Relaxed structures from a DFT study of an adatom of Pt on free-standing monolayer 2H-MoTe2

They can include metastable forms and reference structures, such as a clean host or a free molecule. Learned potentials proposed many of the starting structures, and made any amorphous part.

A slab (Mo36PtTe72, charge -1, net moment 1 μB), relaxed in HSE06:
109
Lattice="21.0747 0 0 -10.5374 18.2512 0 0 0 20" pbc="T T F"
Te 10.537 2.027 7.535
Te 8.779 5.07 7.536
Te 12.294 5.07 7.535
Te -3.51 8.116 7.533
Te 0.001 8.103 7.55
Te 3.511 8.116 7.536
Te 7.024 8.113 7.538
Te 10.537 8.114 7.537
Te 14.05 8.114 7.536
Te -5.264 11.154 7.534
Te -1.754 11.154 7.534
Te 1.756 11.154 7.535
Te 5.265 11.154 7.536
Te -3.52 14.2 7.549
Te 0 14.194 7.534
Te 3.52 14.199 7.55
Te -1.754 17.233 7.533
Te 1.754 17.233 7.532
Te 3.51 2.026 7.574
Te 7.018 2.026 7.553
Te 14.056 2.026 7.551
Te 17.566 2.027 7.572
Te -1.756 5.066 7.558
Te 1.758 5.065 7.56
Te 5.263 5.065 7.555
Te 15.811 5.066 7.551
Te 8.783 11.161 7.555
Te 12.292 11.162 7.554
Te -7.028 14.198 7.56
Te 7.029 14.197 7.561
Te 10.538 14.2 7.574
Te -5.272 17.24 7.56
Te 5.272 17.24 7.559
Te 0 2.005 7.669
Te -8.801 17.249 7.67
Te 8.802 17.249 7.67
Mo 8.786 3.044 9.324
Mo 12.288 3.044 9.323
Mo 15.806 3.043 9.347
Mo -3.511 6.108 9.331
Mo 0 6.085 9.348
Mo 3.511 6.107 9.334
Mo 7.029 6.088 9.326
Mo 10.537 6.084 9.321
Mo 14.046 6.088 9.323
Mo -5.264 9.128 9.321
Mo -1.758 9.132 9.324
Mo 1.759 9.132 9.326
Mo 5.265 9.128 9.324
Mo 8.78 9.121 9.326
Mo 12.295 9.122 9.325
Mo -7.003 12.157 9.333
Mo -3.508 12.162 9.324
Mo 0.001 12.168 9.321
Mo 3.509 12.162 9.326
Mo 7.004 12.158 9.335
Mo -5.267 15.209 9.348
Mo -1.749 15.208 9.324
Mo 1.749 15.209 9.324
Mo 5.268 15.209 9.348
Mo -3.493 18.239 9.332
Mo 0 18.247 9.32
Mo 3.492 18.239 9.331
Mo 3.577 0.029 9.379
Mo 17.498 0.029 9.378
Mo 5.269 3.042 9.35
Mo 1.813 3.083 9.379
Mo 19.262 3.084 9.378
Mo 10.538 12.169 9.351
Mo 8.774 15.14 9.38
Mo 12.301 15.14 9.379
Mo 0 0.002 9.474
Te 7.041 2.025 11.116
Te 10.538 2.025 11.107
Te 14.034 2.026 11.113
Te -1.777 5.117 11.144
Te 1.776 5.116 11.146
Te 5.274 5.084 11.117
Te 8.784 5.071 11.109
Te 12.292 5.071 11.108
Te 15.801 5.085 11.113
Te -3.514 8.128 11.116
Te 0 8.126 11.114
Te 3.514 8.128 11.118
Te 7.023 8.113 11.111
Te 10.538 8.109 11.11
Te 14.052 8.113 11.108
Te -5.255 11.144 11.116
Te 5.256 11.145 11.118
Te 8.772 11.143 11.117
Te 12.304 11.142 11.116
Te -1.752 11.156 11.111
Te 1.752 11.156 11.112
Te -6.994 14.155 11.145
Te -3.499 14.188 11.114
Te 0 14.191 11.111
Te 3.5 14.189 11.114
Te 6.995 14.156 11.146
Te -5.217 17.232 11.145
Te -1.74 17.231 11.116
Te 1.741 17.231 11.115
Te 5.218 17.233 11.144
Te 3.54 2.044 11.171
Te 17.533 2.045 11.169
Te -0.001 2.206 11.222
Te 10.538 14.165 11.171
Te -8.626 17.148 11.223
Te 8.626 17.149 11.222
Pt 0.001 -0.001 12.468

A slab (Mo36PtTe72, charge -2), relaxed in r2SCAN+rVV10:
109
Lattice="21.2375 0 0 -10.6187 18.3922 0 0 0 20" pbc="T T F"
Te 3.531 2.038 7.324
Te 7.08 2.037 7.32
Te 10.629 2.038 7.323
Te -0.01 2.052 7.324
Te 14.171 2.051 7.326
Te 1.76 5.116 7.328
Te 5.305 5.112 7.32
Te 8.855 5.112 7.32
Te 12.4 5.116 7.327
Te -3.538 8.175 7.349
Te -0.006 8.178 7.343
Te 3.529 8.18 7.329
Te 7.08 8.185 7.324
Te 10.631 8.179 7.328
Te 14.167 8.178 7.344
Te -5.308 11.239 7.349
Te -1.769 11.239 7.35
Te 5.297 11.245 7.324
Te 8.862 11.246 7.326
Te -3.539 14.296 7.343
Te -8.847 17.357 7.325
Te -5.307 17.358 7.328
Te -1.77 17.358 7.328
Te 1.769 17.356 7.323
Te 17.7 2.006 7.389
Te -1.779 5.099 7.352
Te 15.94 5.099 7.351
Te 1.774 11.254 7.352
Te 12.386 11.253 7.352
Te -7.092 14.301 7.352
Te 0.015 14.301 7.351
Te 3.574 14.324 7.391
Te 7.081 14.331 7.396
Te 10.588 14.324 7.389
Te 5.333 17.357 7.396
Te 8.827 17.357 7.398
Mo 0.031 0.019 9.094
Mo 14.128 0.014 9.093
Mo -1.763 3.063 9.15
Mo 1.766 3.074 9.116
Mo 5.311 3.066 9.109
Mo 8.85 3.065 9.109
Mo 12.394 3.075 9.116
Mo 15.926 3.064 9.15
Mo -3.539 6.139 9.145
Mo -0.002 6.134 9.132
Mo 3.537 6.132 9.117
Mo 7.08 6.131 9.109
Mo 10.624 6.133 9.117
Mo 14.163 6.133 9.132
Mo -5.304 9.198 9.142
Mo -1.772 9.198 9.142
Mo 1.766 9.198 9.132
Mo 5.301 9.196 9.116
Mo 8.86 9.195 9.116
Mo 12.393 9.197 9.132
Mo 7.077 12.226 9.093
Mo -7.071 12.256 9.145
Mo -3.539 12.257 9.142
Mo -0.006 12.257 9.145
Mo 3.545 12.256 9.15
Mo -8.847 15.332 9.15
Mo -5.307 15.323 9.132
Mo -1.77 15.321 9.132
Mo 1.768 15.333 9.149
Mo -7.072 18.383 9.116
Mo -3.539 18.388 9.117
Mo -0.003 18.384 9.116
Mo 10.617 12.259 9.15
Mo 5.335 15.341 9.223
Mo 8.83 15.337 9.223
Mo 7.079 18.368 9.223
Te 0.014 2.034 10.924
Te 3.54 2.043 10.9
Te 7.08 2.046 10.903
Te 10.621 2.043 10.9
Te 14.147 2.032 10.921
Te -1.766 5.109 10.934
Te 1.773 5.107 10.916
Te 5.313 5.107 10.904
Te 8.848 5.107 10.903
Te 12.387 5.107 10.916
Te 15.926 5.109 10.935
Te -3.538 8.178 10.94
Te 0.003 8.173 10.928
Te 3.543 8.173 10.915
Te 7.08 8.175 10.9
Te 10.617 8.173 10.916
Te 14.157 8.173 10.927
Te -5.305 11.238 10.94
Te -1.771 11.238 10.94
Te 1.773 11.237 10.935
Te 5.325 11.233 10.924
Te 8.834 11.234 10.922
Te 12.388 11.237 10.935
Te -7.076 14.308 10.934
Te -3.539 14.307 10.928
Te 0 14.308 10.935
Te -8.85 17.387 10.923
Te -5.309 17.373 10.916
Te -1.768 17.373 10.915
Te 1.773 17.386 10.924
Te 17.7 2.053 10.967
Te 3.533 14.3 10.965
Te 10.629 14.3 10.968
Te 7.081 14.295 11.075
Te 5.302 17.375 11.075
Te 8.859 17.375 11.073
Pt 7.08 16.349 12.68

A slab (Mo36PtTe72, charge -2, net moment 2 μB), relaxed in r2SCAN+rVV10:
109
Lattice="21.2375 0 0 -10.6187 18.3922 0 0 0 20" pbc="T T F"
Te 3.535 2.041 7.367
Te 7.08 2.04 7.364
Te 10.626 2.04 7.369
Te 17.699 2.021 7.41
Te -0.005 2.053 7.37
Te 14.167 2.052 7.372
Te -1.775 5.102 7.389
Te 1.764 5.115 7.37
Te 5.307 5.111 7.363
Te 8.854 5.112 7.365
Te 12.396 5.115 7.37
Te 15.936 5.103 7.39
Te -3.539 8.175 7.387
Te -0.004 8.177 7.383
Te 3.532 8.178 7.371
Te 7.08 8.183 7.369
Te 10.628 8.178 7.369
Te 14.164 8.178 7.384
Te -5.309 11.241 7.387
Te -1.768 11.241 7.388
Te 1.773 11.25 7.389
Te 5.297 11.241 7.368
Te 8.861 11.243 7.371
Te 12.387 11.25 7.39
Te -7.087 14.305 7.389
Te -3.539 14.301 7.384
Te 0.01 14.304 7.389
Te 3.561 14.319 7.413
Te 7.081 14.317 7.426
Te 10.6 14.319 7.41
Te -8.843 17.362 7.37
Te -5.307 17.363 7.37
Te -1.771 17.363 7.371
Te 1.764 17.36 7.369
Te 5.32 17.367 7.426
Te 8.843 17.367 7.423
Mo 0.033 0.019 9.149
Mo 14.124 0.016 9.149
Mo 7.076 12.224 9.148
Mo 7.079 -0.001 9.159
Mo -1.769 3.062 9.185
Mo 1.77 3.074 9.159
Mo 5.311 3.066 9.152
Mo 8.849 3.066 9.153
Mo 12.393 3.075 9.159
Mo 15.932 3.063 9.185
Mo -3.537 6.135 9.18
Mo 0 6.131 9.171
Mo 3.538 6.132 9.158
Mo 7.079 6.131 9.152
Mo 10.623 6.133 9.159
Mo 14.159 6.132 9.171
Mo -5.306 9.198 9.178
Mo -1.771 9.198 9.178
Mo 1.769 9.198 9.171
Mo 5.301 9.196 9.159
Mo 8.859 9.195 9.158
Mo 12.389 9.197 9.171
Mo -7.075 12.262 9.18
Mo -3.539 12.26 9.178
Mo -0.002 12.262 9.18
Mo 3.542 12.264 9.185
Mo 10.619 12.267 9.184
Mo -8.851 15.33 9.184
Mo -5.309 15.327 9.171
Mo -1.768 15.326 9.172
Mo 1.771 15.329 9.185
Mo 5.318 15.332 9.228
Mo 8.847 15.334 9.227
Mo -7.072 18.388 9.159
Mo -0.005 18.386 9.16
Mo 7.085 18.387 9.228
Te 3.543 2.046 10.944
Te 7.08 2.047 10.945
Te 10.618 2.045 10.943
Te 5.312 5.108 10.944
Te 8.848 5.109 10.943
Te 7.08 8.174 10.942
Te 0.014 2.046 10.962
Te 14.148 2.045 10.961
Te 17.7 2.049 10.996
Te -1.766 5.11 10.969
Te 1.774 5.11 10.955
Te 12.386 5.11 10.956
Te 15.927 5.111 10.969
Te -3.539 8.176 10.972
Te 0.003 8.173 10.963
Te 3.542 8.171 10.955
Te 10.618 8.172 10.956
Te 14.157 8.174 10.963
Te -5.308 11.24 10.972
Te -1.77 11.24 10.971
Te 1.771 11.238 10.969
Te 5.313 11.229 10.963
Te 8.845 11.23 10.96
Te 12.389 11.238 10.968
Te -7.076 14.309 10.969
Te -3.539 14.308 10.964
Te -0.002 14.307 10.97
Te 3.536 14.304 10.994
Te 10.625 14.304 10.995
Te -8.84 17.382 10.962
Te -5.307 17.375 10.956
Te -1.772 17.375 10.955
Te 1.762 17.379 10.964
Te 7.082 14.289 11.052
Te 5.297 17.381 11.052
Te 8.866 17.38 11.054
Pt 7.079 16.347 12.637

A slab (Mo36PtTe72, charge -2), relaxed in r2SCAN+rVV10:
109
Lattice="21.2375 0 0 -10.6187 18.3922 0 0 0 20" pbc="T T F"
Te 3.535 2.041 7.642
Te 7.071 2.047 7.615
Te 10.62 2.045 7.59
Te 14.17 2.047 7.616
Te 17.705 2.041 7.642
Te -1.766 5.098 7.635
Te 1.769 5.098 7.635
Te 5.308 5.1 7.615
Te 8.848 5.109 7.598
Te 12.392 5.109 7.598
Te 15.932 5.1 7.616
Te -3.538 8.174 7.597
Te 0.002 8.165 7.602
Te 3.541 8.174 7.597
Te 7.082 8.175 7.59
Te 10.62 8.178 7.598
Te 14.159 8.175 7.59
Te -5.309 11.241 7.597
Te -1.77 11.24 7.597
Te 1.773 11.24 7.597
Te 5.312 11.241 7.598
Te 8.858 11.248 7.616
Te 12.382 11.248 7.616
Te -7.087 14.314 7.636
Te -3.547 14.311 7.603
Te 0.002 14.308 7.597
Te 3.55 14.311 7.603
Te 7.09 14.314 7.636
Te 10.62 14.313 7.643
Te -5.319 17.375 7.635
Te -1.77 17.372 7.597
Te 1.773 17.372 7.598
Te 5.322 17.375 7.636
Te 0.001 2.008 7.769
Te -8.879 17.389 7.769
Te 8.882 17.389 7.769
Mo 7.097 0 9.399
Mo 10.62 0.008 9.384
Mo 14.143 0 9.4
Mo 5.305 3.063 9.422
Mo 8.86 3.063 9.388
Mo 12.38 3.063 9.389
Mo 15.935 3.063 9.422
Mo -3.546 6.146 9.4
Mo 0.001 6.146 9.418
Mo 3.549 6.146 9.399
Mo 7.083 6.142 9.389
Mo 10.62 6.132 9.384
Mo 14.158 6.142 9.389
Mo -1.763 9.195 9.387
Mo 1.766 9.195 9.387
Mo 5.317 9.193 9.384
Mo 8.843 9.19 9.389
Mo 12.398 9.19 9.389
Mo 15.924 9.194 9.384
Mo -7.069 12.248 9.4
Mo 7.072 12.248 9.4
Mo -3.537 12.268 9.387
Mo 0.002 12.262 9.383
Mo 3.54 12.268 9.388
Mo 10.62 12.269 9.423
Mo -5.295 15.32 9.418
Mo -1.773 15.324 9.387
Mo 1.776 15.324 9.387
Mo 5.298 15.32 9.419
Mo 3.592 0.04 9.464
Mo 17.649 0.04 9.465
Mo 1.831 3.091 9.464
Mo 19.41 3.091 9.464
Mo 8.859 15.264 9.465
Mo 12.381 15.264 9.465
Mo 0.001 0.001 9.588
Te 7.1 2.047 11.189
Te 10.62 2.043 11.181
Te 14.141 2.047 11.189
Te 5.322 5.125 11.189
Te 8.853 5.111 11.174
Te 12.387 5.112 11.174
Te 15.918 5.125 11.189
Te -1.793 5.169 11.216
Te 1.796 5.169 11.216
Te -3.543 8.192 11.18
Te 0.001 8.196 11.192
Te 3.546 8.192 11.18
Te 7.079 8.176 11.181
Te 10.62 8.172 11.174
Te 14.161 8.176 11.181
Te -5.296 11.228 11.18
Te -1.766 11.242 11.173
Te 1.769 11.242 11.173
Te 5.299 11.228 11.18
Te 8.843 11.223 11.189
Te 12.398 11.223 11.189
Te -7.039 14.255 11.216
Te -3.52 14.296 11.192
Te 0.001 14.303 11.173
Te 3.523 14.296 11.192
Te 7.042 14.255 11.217
Te -5.244 17.363 11.216
Te -1.751 17.367 11.18
Te 1.754 17.367 11.18
Te 5.248 17.364 11.217
Te 3.574 2.064 11.261
Te 17.666 2.064 11.261
Te 0.001 2.276 11.318
Te 10.62 14.268 11.261
Te -8.647 17.256 11.318
Te 8.651 17.256 11.318
Pt 0.002 0.001 12.41

A slab (Mo36PtTe72, charge -2, net moment 2 μB), relaxed in r2SCAN+rVV10:
109
Lattice="21.2375 0 0 -10.6187 18.3922 0 0 0 20" pbc="T T F"
Te 7.067 2.039 7.532
Te 10.617 2.04 7.519
Te 14.166 2.039 7.532
Te -1.769 5.094 7.548
Te 1.764 5.095 7.548
Te 5.301 5.099 7.531
Te 8.844 5.106 7.518
Te 12.389 5.105 7.517
Te 15.933 5.099 7.533
Te -3.54 8.171 7.519
Te -0.002 8.162 7.532
Te 3.535 8.171 7.519
Te 7.076 8.172 7.519
Te 10.617 8.175 7.518
Te 14.157 8.172 7.519
Te -5.311 11.24 7.518
Te -1.772 11.237 7.52
Te 1.768 11.237 7.52
Te 5.307 11.239 7.519
Te 8.849 11.247 7.533
Te 12.383 11.246 7.531
Te -7.09 14.311 7.549
Te -3.55 14.307 7.531
Te -0.002 14.303 7.52
Te 3.546 14.307 7.533
Te 7.087 14.312 7.548
Te -5.324 17.372 7.547
Te -1.774 17.366 7.52
Te 1.77 17.366 7.518
Te 5.319 17.37 7.549
Te 3.527 2.035 7.567
Te 17.707 2.035 7.567
Te 10.616 14.315 7.567
Te -0.001 2.004 7.653
Te -8.884 17.386 7.653
Te 8.879 17.387 7.654
Mo 5.31 3.066 9.335
Mo 8.848 3.064 9.31
Mo 12.386 3.063 9.31
Mo 15.923 3.063 9.335
Mo -3.543 6.143 9.321
Mo -0.004 6.13 9.338
Mo 3.54 6.142 9.321
Mo 7.077 6.129 9.31
Mo 10.617 6.128 9.306
Mo 14.154 6.129 9.31
Mo -5.308 9.196 9.308
Mo -1.774 9.197 9.313
Mo 1.77 9.197 9.313
Mo 5.304 9.195 9.309
Mo 8.846 9.191 9.311
Mo 12.386 9.193 9.31
Mo -7.07 12.248 9.321
Mo -3.541 12.255 9.313
Mo -0.002 12.259 9.31
Mo 3.535 12.255 9.313
Mo 7.064 12.252 9.322
Mo 10.618 12.256 9.335
Mo -5.309 15.325 9.337
Mo -1.768 15.323 9.313
Mo 1.763 15.325 9.313
Mo 5.307 15.322 9.338
Mo -3.53 18.384 9.321
Mo -0.001 18.386 9.309
Mo 3.523 18.384 9.321
Mo 3.576 0.011 9.372
Mo 17.655 0.013 9.371
Mo 1.8 3.09 9.371
Mo 19.434 3.089 9.372
Mo 8.839 15.283 9.373
Mo 12.393 15.282 9.371
Mo -0.001 -0.001 9.481
Te 7.089 2.041 11.111
Te 10.617 2.04 11.099
Te 14.144 2.041 11.111
Te -1.789 5.149 11.139
Te 1.785 5.149 11.138
Te 5.313 5.117 11.112
Te 8.849 5.108 11.098
Te 12.384 5.107 11.099
Te 15.92 5.117 11.11
Te -3.545 8.184 11.108
Te -0.002 8.186 11.111
Te 3.54 8.184 11.108
Te 7.076 8.172 11.099
Te 10.617 8.169 11.099
Te 14.157 8.173 11.098
Te -5.302 11.229 11.108
Te -1.77 11.239 11.103
Te 1.765 11.238 11.104
Te 5.298 11.228 11.108
Te 8.841 11.227 11.11
Te 12.393 11.226 11.111
Te -7.053 14.266 11.137
Te -3.529 14.295 11.111
Te -0.002 14.299 11.104
Te 3.524 14.295 11.11
Te 7.049 14.266 11.14
Te -5.266 17.362 11.139
Te -1.76 17.364 11.107
Te 1.755 17.364 11.108
Te 5.262 17.362 11.138
Te 3.561 2.055 11.163
Te 17.672 2.055 11.163
Te -0.001 2.212 11.249
Te 10.617 14.275 11.163
Te -8.704 17.282 11.249
Te 8.7 17.284 11.249
Pt 10.617 18.39 12.483

A slab (Mo36PtTe72, charge -2), relaxed in HSE06:
109
Lattice="21.0747 0 0 -10.5374 18.2512 0 0 0 20" pbc="T T F"
Te 3.514 2.028 7.626
Te 7.017 2.03 7.608
Te 10.538 2.027 7.577
Te 14.06 2.031 7.608
Te 17.564 2.029 7.626
Te -1.753 5.058 7.629
Te 1.753 5.057 7.631
Te 5.267 5.061 7.608
Te 8.778 5.068 7.594
Te 12.298 5.068 7.593
Te 15.81 5.061 7.608
Te -3.511 8.11 7.591
Te 0 8.1 7.589
Te 3.513 8.11 7.592
Te 7.024 8.113 7.576
Te 10.538 8.117 7.593
Te 14.052 8.113 7.577
Te -5.269 11.155 7.592
Te -1.758 11.152 7.593
Te 1.76 11.152 7.593
Te 5.271 11.155 7.591
Te 8.789 11.161 7.608
Te 12.288 11.161 7.608
Te -7.033 14.205 7.631
Te -3.521 14.202 7.589
Te 0.001 14.199 7.593
Te 3.524 14.201 7.589
Te 7.035 14.204 7.629
Te 10.537 14.195 7.625
Te -5.279 17.241 7.629
Te -1.757 17.238 7.592
Te 1.758 17.238 7.591
Te 5.282 17.24 7.63
Te 0.001 1.991 7.778
Te -8.811 17.255 7.776
Te 8.814 17.256 7.778
Mo 7.042 0.001 9.386
Mo 10.538 0.012 9.369
Mo 14.035 0 9.385
Mo 5.264 3.038 9.407
Mo 8.796 3.032 9.373
Mo 12.279 3.032 9.373
Mo 15.814 3.04 9.407
Mo -3.52 6.098 9.386
Mo -0.001 6.106 9.404
Mo 3.521 6.098 9.385
Mo 7.024 6.103 9.373
Mo 10.538 6.084 9.368
Mo 14.052 6.102 9.373
Mo -1.744 9.118 9.373
Mo 1.745 9.118 9.373
Mo 5.28 9.121 9.369
Mo 8.766 9.118 9.373
Mo 12.311 9.118 9.373
Mo 15.798 9.12 9.369
Mo -7.016 12.154 9.386
Mo -3.512 12.183 9.373
Mo 0.001 12.168 9.368
Mo 3.514 12.181 9.373
Mo 7.018 12.154 9.385
Mo 10.537 12.176 9.406
Mo -5.247 15.2 9.404
Mo -1.768 15.203 9.373
Mo 1.77 15.203 9.373
Mo 5.252 15.197 9.404
Mo 3.573 0.056 9.451
Mo 17.504 0.057 9.451
Mo 1.835 3.064 9.451
Mo 19.242 3.067 9.451
Mo 8.8 15.129 9.451
Mo 12.273 15.13 9.451
Mo 0.003 -0.001 9.597
Te 8.783 5.071 11.146
Te 12.293 5.071 11.147
Te 10.538 8.11 11.147
Te -1.754 11.155 11.147
Te 1.756 11.154 11.148
Te 0.001 14.194 11.148
Te 7.046 2.031 11.167
Te 10.538 2.025 11.164
Te 14.031 2.031 11.165
Te 3.556 2.052 11.249
Te 17.521 2.054 11.249
Te -1.78 5.13 11.195
Te 1.781 5.129 11.194
Te 5.282 5.086 11.166
Te 15.794 5.087 11.167
Te -3.517 8.129 11.158
Te 0 8.132 11.176
Te 3.519 8.129 11.157
Te 7.023 8.114 11.164
Te 14.054 8.114 11.164
Te -5.255 11.141 11.157
Te 5.258 11.141 11.157
Te 8.774 11.135 11.166
Te 12.302 11.135 11.166
Te -6.985 14.146 11.193
Te 6.987 14.145 11.195
Te 10.537 14.147 11.249
Te -3.494 14.186 11.177
Te 3.496 14.185 11.176
Te -5.204 17.229 11.195
Te -1.738 17.234 11.157
Te 1.74 17.234 11.157
Te 5.207 17.228 11.194
Te 0.001 2.257 11.282
Te -8.581 17.122 11.282
Te 8.584 17.123 11.281
Pt 0 0 12.424

A slab (Mo36PtTe72), relaxed in r2SCAN+rVV10:
109
Lattice="21.2375 0 0 -10.6187 18.3922 0 0 0 20" pbc="T T F"
Te 7.079 2.04 8.047
Te 10.618 2.04 8.046
Te 8.849 5.107 8.039
Te 3.539 8.173 8.048
Te 7.08 8.172 8.04
Te 10.618 8.172 8.04
Te 14.159 8.173 8.047
Te -5.306 11.239 8.049
Te -1.769 11.238 8.049
Te 1.767 11.239 8.049
Te 5.309 11.238 8.048
Te 12.39 11.238 8.049
Te -3.538 14.302 8.049
Te -0.001 14.302 8.049
Te -1.77 17.363 8.047
Te 3.521 2.028 8.126
Te 14.177 2.029 8.124
Te 1.751 5.096 8.126
Te 5.297 5.099 8.069
Te 12.402 5.099 8.068
Te 15.949 5.097 8.125
Te -1.769 5.154 8.077
Te -3.54 8.172 8.09
Te 0.002 8.172 8.09
Te 8.849 11.252 8.071
Te -7.079 14.301 8.091
Te 3.541 14.301 8.09
Te 7.079 14.324 8.128
Te 10.621 14.324 8.129
Te -8.806 17.343 8.079
Te 5.268 17.342 8.076
Te -5.309 17.369 8.091
Te 1.77 17.369 8.089
Te -0.008 2.035 8.353
Te 17.708 2.035 8.352
Te 8.85 17.376 8.354
Mo 8.849 3.064 9.838
Mo 7.084 6.131 9.838
Mo 10.614 6.131 9.837
Mo 5.311 9.193 9.84
Mo 8.849 9.188 9.839
Mo 12.388 9.193 9.839
Mo -3.534 12.262 9.846
Mo -0.005 12.262 9.846
Mo -1.769 15.318 9.845
Mo 7.103 0.003 9.853
Mo 10.596 0.003 9.852
Mo 5.338 3.049 9.868
Mo 12.361 3.049 9.867
Mo -3.511 6.16 9.923
Mo -0.027 6.16 9.924
Mo 3.542 6.16 9.869
Mo 14.156 6.16 9.867
Mo -1.769 9.223 9.866
Mo 1.787 9.21 9.854
Mo 15.912 9.21 9.853
Mo 3.534 12.236 9.854
Mo 7.054 12.241 9.871
Mo 10.645 12.241 9.871
Mo 14.165 12.236 9.855
Mo -8.806 15.332 9.926
Mo -5.283 15.309 9.867
Mo 1.745 15.31 9.866
Mo 5.268 15.332 9.925
Mo -7.065 18.35 9.925
Mo 3.526 18.35 9.923
Mo 1.864 3.117 9.973
Mo 15.835 3.117 9.971
Mo 8.849 15.216 9.976
Mo -1.769 3.39 10.066
Mo -10.334 18.223 10.067
Mo 6.795 18.224 10.065
Pt 19.466 1.017 10.823
Te 5.329 5.117 11.642
Te 8.85 5.111 11.631
Te 12.37 5.117 11.641
Te 7.084 8.169 11.632
Te 10.615 8.169 11.632
Te 8.849 11.215 11.644
Te -1.769 17.357 11.649
Te 3.635 2.029 11.71
Te 7.111 2.042 11.653
Te 10.588 2.042 11.652
Te 14.064 2.028 11.708
Te 1.807 5.195 11.71
Te 15.892 5.195 11.709
Te -3.555 8.241 11.668
Te 0.017 8.241 11.668
Te 3.556 8.199 11.655
Te 14.143 8.198 11.654
Te -5.299 11.242 11.65
Te 1.76 11.243 11.65
Te 5.294 11.209 11.655
Te 12.404 11.209 11.656
Te -1.769 11.26 11.654
Te 7.02 14.226 11.712
Te 10.679 14.226 11.712
Te -7.025 14.253 11.67
Te -3.518 14.291 11.654
Te -0.02 14.291 11.653
Te 3.487 14.254 11.669
Te -5.24 17.347 11.669
Te 1.702 17.348 11.667
Te -1.77 5.326 11.856
Te -8.656 17.257 11.858
Te 5.118 17.258 11.856
Te 0.251 2.186 11.958
Te 17.447 2.189 11.958
Te 8.853 17.077 11.961

A slab (Mo36PtTe72), relaxed in HSE06:
109
Lattice="21.0747 0 0 -10.5374 18.2512 0 0 0 20" pbc="T T F"
Te 8.78 5.07 8.049
Te 7.025 8.111 8.049
Te 10.535 8.111 8.049
Te 3.496 2.014 8.135
Te 7.027 2.025 8.055
Te 10.534 2.025 8.056
Te 14.065 2.014 8.137
Te -1.758 5.118 8.093
Te 1.735 5.062 8.136
Te 5.255 5.061 8.08
Te 12.306 5.062 8.081
Te 15.824 5.062 8.136
Te -3.515 8.112 8.102
Te 0 8.113 8.1
Te 3.511 8.114 8.055
Te 14.049 8.114 8.056
Te -5.265 11.155 8.058
Te -1.757 11.155 8.06
Te 1.751 11.156 8.058
Te 5.265 11.152 8.056
Te 8.78 11.168 8.081
Te 12.296 11.152 8.056
Te -7.026 14.193 8.102
Te -3.512 14.194 8.06
Te -0.002 14.194 8.06
Te 3.511 14.193 8.102
Te 7.02 14.216 8.137
Te 10.54 14.215 8.136
Te -8.74 17.212 8.092
Te -5.268 17.237 8.1
Te -1.757 17.232 8.058
Te 1.754 17.237 8.102
Te 5.226 17.213 8.094
Te -0.012 2.02 8.381
Te 17.573 2.021 8.381
Te 8.781 17.25 8.382
Mo 8.78 3.043 9.841
Mo 7.029 6.086 9.84
Mo 10.531 6.087 9.84
Mo 5.269 9.124 9.841
Mo 8.78 9.118 9.84
Mo 12.29 9.124 9.842
Mo -3.508 12.17 9.849
Mo -0.006 12.17 9.849
Mo -1.757 15.202 9.849
Mo 7.049 0.006 9.856
Mo 10.512 0.006 9.856
Mo 5.299 3.024 9.87
Mo 12.262 3.025 9.871
Mo -3.489 6.118 9.929
Mo -0.027 6.12 9.929
Mo 3.513 6.118 9.87
Mo 14.048 6.118 9.871
Mo 1.773 9.143 9.856
Mo 15.787 9.144 9.856
Mo -1.757 9.156 9.87
Mo 3.505 12.142 9.857
Mo 6.994 12.148 9.871
Mo 10.567 12.149 9.871
Mo 14.056 12.142 9.856
Mo -8.74 15.213 9.929
Mo -5.242 15.193 9.87
Mo 1.728 15.193 9.87
Mo 5.224 15.213 9.93
Mo -7.008 18.21 9.929
Mo 3.493 18.211 9.93
Mo 1.859 3.1 9.975
Mo 15.703 3.101 9.976
Mo 8.782 15.089 9.976
Mo -1.756 3.377 10.079
Mo -10.246 18.083 10.079
Mo 6.734 18.083 10.08
Pt 19.321 1.013 10.839
Te 7.058 2.028 11.65
Te 5.287 5.08 11.635
Te 8.78 5.074 11.626
Te 12.273 5.08 11.636
Te 3.529 8.14 11.65
Te 7.028 8.108 11.626
Te 10.532 8.108 11.627
Te 8.78 11.131 11.635
Te -5.26 11.159 11.646
Te 1.746 11.158 11.646
Te -1.757 17.226 11.646
Te 3.612 2.015 11.706
Te 10.502 2.028 11.65
Te 13.949 2.015 11.707
Te 1.794 5.163 11.705
Te 15.766 5.162 11.707
Te 14.031 8.14 11.65
Te -3.531 8.184 11.665
Te 0.017 8.185 11.665
Te 5.251 11.123 11.651
Te 12.309 11.123 11.65
Te -1.757 11.177 11.65
Te -6.971 14.143 11.664
Te 3.457 14.143 11.665
Te 6.963 14.114 11.707
Te 10.598 14.114 11.708
Te -3.493 14.183 11.65
Te -0.022 14.183 11.651
Te -5.197 17.215 11.665
Te 1.683 17.215 11.665
Te 17.302 2.176 11.95
Te -1.757 5.302 11.857
Te -8.581 17.12 11.857
Te 5.066 17.121 11.858
Te 0.261 2.181 11.951
Te 8.777 16.935 11.951
